Relaxed structures from a DFT study of a free-standing (110) film of 8 cation layers cut from polar orthorhombic (Pca21) Hf0.5Zr0.5O2; polar axis c, Hf and Zr in alternate planes, 1×2 cell, bare

They can include metastable forms, forms that only their symmetry keeps from distorting, and reference structures, such as a clean host or a free molecule. Many lattices were held, and may come from another functional. Learned potentials proposed many of the starting structures, and made any amorphous part.

A film (16 Hf, 64 O and 16 Zr atoms), relaxed in r2SCAN+rVV10:
96
Lattice="5.0607 0 0 0 14.5488 0 0 0 27" pbc="T T F"
O 2.879 0.873 6.997
O 0.04 5.276 6.978
O 2.879 8.148 6.997
O 0.04 12.551 6.978
O 2.481 5.367 7.152
O 2.481 12.641 7.152
Zr 1.229 3.67 7.395
Zr 1.229 10.945 7.395
O 0.409 1.736 7.512
Hf 1.31 7.013 7.465
O 0.409 9.01 7.512
Hf 1.31 14.287 7.465
O 3.044 3.281 8.283
O 3.044 10.556 8.283
Zr 3.745 1.421 8.733
Hf 3.778 5.229 8.719
Zr 3.745 8.695 8.733
Hf 3.778 12.504 8.719
O 5.027 6.909 9.078
O 5.027 14.184 9.078
O 0.499 4.064 9.176
O 2.479 6.961 9.179
O 0.498 11.338 9.176
O 2.479 14.236 9.179
O 5.046 1.798 10.569
O 3.068 4.64 10.581
O 5.046 9.073 10.569
O 3.068 11.915 10.581
O 2.508 1.892 10.677
O 2.508 9.167 10.677
Zr 1.217 0.081 10.88
Zr 1.217 7.356 10.88
Hf 1.263 3.539 11.024
Hf 1.263 10.813 11.024
O 0.565 5.504 11.466
O 0.565 12.778 11.466
O 3.097 7.044 11.89
O 3.097 14.319 11.89
Hf 3.779 1.714 12.37
Hf 3.779 8.988 12.37
Zr 3.769 5.226 12.499
Zr 3.769 12.5 12.499
O 5.044 3.374 12.702
O 5.044 10.649 12.702
O 0.534 0.64 12.788
O 2.516 3.49 12.786
O 0.534 7.914 12.788
O 2.516 10.765 12.786
O 3.064 1.154 14.212
O 5.046 5.578 14.214
O 3.064 8.428 14.212
O 5.046 12.852 14.214
O 2.513 5.694 14.298
O 2.513 12.968 14.298
Zr 1.239 3.843 14.501
Zr 1.239 11.117 14.501
Hf 1.249 0.08 14.63
Hf 1.249 7.354 14.63
O 0.566 2.024 15.11
O 0.566 9.299 15.11
O 3.095 3.564 15.534
O 3.095 10.839 15.534
Hf 3.793 5.529 15.976
Hf 3.793 12.803 15.976
Zr 3.747 1.712 16.12
Zr 3.747 8.986 16.12
O 5.038 7.176 16.323
O 5.038 14.45 16.323
O 0.538 4.428 16.419
O 2.515 7.27 16.431
O 0.538 11.703 16.419
O 2.515 14.544 16.431
O 5.009 2.107 17.821
O 3.029 5.005 17.824
O 5.009 9.382 17.821
O 3.029 12.279 17.824
O 2.497 2.16 17.922
O 2.497 9.434 17.922
Zr 1.215 0.375 18.267
Hf 1.248 3.84 18.281
Zr 1.215 7.649 18.267
Hf 1.248 11.114 18.281
O 0.514 5.788 18.717
O 0.514 13.063 18.717
O 2.94 0.059 19.488
Hf 3.84 2.057 19.535
O 2.94 7.334 19.488
Hf 3.84 9.331 19.535
Zr 3.759 5.399 19.605
Zr 3.759 12.673 19.605
O 5.011 3.702 19.848
O 5.011 10.977 19.848
O 0.349 0.922 20.003
O 2.57 3.793 20.022
O 0.349 8.197 20.003
O 2.57 11.068 20.022

A film (16 Hf, 64 O and 16 Zr atoms), relaxed in r2SCAN+rVV10:
96
Lattice="5.0607 0 0 0 14.5488 0 0 0 27.1" pbc="T T F"
O 2.887 0.863 7.041
O 0.045 5.266 7.023
O 2.885 8.135 7.043
O 0.046 12.539 7.021
O 2.486 5.357 7.195
O 2.486 12.63 7.196
Zr 1.236 3.659 7.44
Zr 1.234 10.933 7.439
Hf 1.315 7.002 7.51
Hf 1.318 14.277 7.507
O 0.417 1.726 7.555
O 0.415 8.998 7.558
O 3.052 3.271 8.327
O 3.049 10.544 8.327
Zr 3.753 1.409 8.778
Hf 3.784 5.219 8.761
Zr 3.749 8.684 8.779
Hf 3.784 12.492 8.764
O 5.031 6.9 9.123
O 5.035 14.172 9.12
O 0.507 4.056 9.221
O 2.482 6.95 9.225
O 0.502 11.325 9.219
O 2.488 14.226 9.222
O 5.059 1.788 10.607
O 3.079 4.632 10.625
O 5.045 9.062 10.621
O 3.071 11.904 10.624
O 2.52 1.884 10.72
O 2.508 9.156 10.721
Zr 1.228 0.07 10.922
Zr 1.22 7.349 10.925
Hf 1.275 3.529 11.066
Hf 1.264 10.805 11.069
O 0.576 5.496 11.509
O 0.57 12.768 11.508
O 3.1 7.037 11.934
O 3.11 14.309 11.931
Hf 3.795 1.705 12.411
Hf 3.776 8.978 12.418
Zr 3.782 5.219 12.538
Zr 3.772 12.488 12.546
O 5.059 3.366 12.742
O 5.043 10.637 12.748
O 0.552 0.637 12.826
O 2.533 3.485 12.831
O 0.529 7.9 12.841
O 2.513 10.75 12.826
O 5.051 12.849 14.249
O 3.092 1.15 14.253
O 5.059 5.556 14.259
O 2.523 5.695 14.335
O 3.055 8.406 14.268
O 2.515 12.964 14.334
Zr 1.266 3.836 14.543
Zr 1.234 11.111 14.545
Hf 1.268 0.073 14.665
Hf 1.241 7.345 14.681
O 0.598 2.022 15.146
O 0.571 9.292 15.17
O 3.113 10.841 15.527
O 3.133 3.556 15.593
Hf 3.805 5.525 16
Hf 3.789 12.792 16.02
Zr 3.8 1.691 16.161
Zr 3.725 8.991 16.159
O 4.987 7.182 16.334
O 0 14.43 16.353
O 0.638 4.459 16.471
O 2.465 7.244 16.539
O 0.509 11.684 16.459
O 2.536 14.545 16.461
O 0.053 2.08 17.843
O 2.436 9.496 17.828
O 3.288 4.98 17.897
O 4.933 9.381 17.94
O 2.964 12.291 17.852
O 2.605 2.118 17.961
Zr 1.259 0.339 18.308
Hf 1.448 3.825 18.277
Zr 1.098 7.692 18.302
Hf 1.114 11.109 18.358
O 0.447 13.049 18.766
O 0.92 5.742 18.853
O 2.977 0.072 19.547
O 4.247 7.419 19.536
Hf 3.948 2.041 19.57
Hf 3.519 9.356 19.56
Zr 3.68 12.672 19.646
Zr 4.068 5.338 19.652
O 0.16 3.657 19.849
O 4.838 10.918 19.937
O 1.817 8.342 20.004
O 2.393 11.15 20.037
O 0.426 0.889 20.05
O 2.78 3.754 20.079

A film (16 Hf, 64 O and 16 Zr atoms), relaxed in r2SCAN+rVV10:
96
Lattice="5.0607 0 0 0 14.5488 0 0 0 27.1" pbc="T T F"
O 2.877 0.86 7.019
O 0.034 5.271 6.999
O 2.873 8.141 7.028
O 0.034 12.538 7.003
O 2.474 5.361 7.172
O 2.476 12.629 7.175
Zr 1.224 3.663 7.416
Zr 1.223 10.933 7.423
O 0.408 1.727 7.536
Hf 1.302 7.006 7.492
O 0.401 9 7.542
Hf 1.306 14.276 7.486
O 3.04 3.273 8.301
O 3.038 10.546 8.311
Hf 3.772 5.222 8.739
Hf 3.772 12.492 8.745
Zr 3.741 1.41 8.756
Zr 3.737 8.686 8.764
O 5.019 6.902 9.106
O 5.023 14.172 9.1
O 0.494 4.06 9.196
O 2.47 6.952 9.207
O 0.492 11.326 9.205
O 2.475 14.225 9.201
O 5.045 1.789 10.584
O 3.069 4.633 10.601
O 5.035 9.064 10.61
O 3.061 11.903 10.609
O 2.506 1.884 10.693
O 2.499 9.159 10.706
Zr 1.215 0.069 10.9
Zr 1.212 7.351 10.91
Hf 1.261 3.53 11.039
Hf 1.253 10.805 11.056
O 0.568 5.498 11.491
O 0.559 12.769 11.495
O 3.099 7.04 11.913
O 3.1 14.308 11.903
Hf 3.78 1.705 12.385
Hf 3.769 8.978 12.407
Zr 3.77 5.218 12.519
Zr 3.759 12.489 12.53
O 5.043 3.368 12.717
O 5.033 10.641 12.739
O 0.54 0.643 12.806
O 2.514 3.483 12.797
O 0.531 7.908 12.83
O 2.502 10.748 12.815
O 3.075 1.132 14.221
O 5.05 5.566 14.236
O 5.034 12.858 14.238
O 2.511 5.703 14.3
O 3.063 8.401 14.264
O 2.495 12.965 14.316
Zr 1.261 3.841 14.506
Zr 1.225 11.116 14.536
Hf 1.243 0.078 14.65
Hf 1.24 7.344 14.67
O 0.596 2.036 15.141
O 0.576 9.293 15.167
O 3.168 3.556 15.471
O 3.109 10.841 15.516
Hf 3.796 5.525 15.977
Hf 3.77 12.802 16
Zr 3.748 1.709 16.126
Zr 3.739 8.99 16.154
O 5.003 7.174 16.343
O 5.027 14.454 16.347
O 0.506 11.705 16.449
O 2.501 14.546 16.443
O 0.696 4.532 16.453
O 2.484 7.225 16.529
O 5.018 2.136 17.809
O 3.379 4.77 17.792
O 2.437 9.48 17.818
O 2.968 12.283 17.829
O 2.495 2.155 17.896
O 4.946 9.394 17.932
Zr 1.195 0.388 18.278
Hf 1.306 3.841 18.271
Zr 1.149 7.667 18.3
Hf 1.112 11.115 18.345
O 0.45 13.073 18.778
O 1.539 5.812 19.028
O 4.278 7.331 19.382
O 2.946 0.102 19.485
Hf 3.843 2.094 19.522
Hf 3.545 9.356 19.537
Zr 3.544 5.38 19.635
Zr 3.664 12.691 19.615
O 4.952 3.905 19.743
O 4.838 10.936 19.926
O 0.383 1.014 20.01
O 1.858 8.373 20.016
O 2.405 11.148 20.008
O 2.528 3.602 20.101
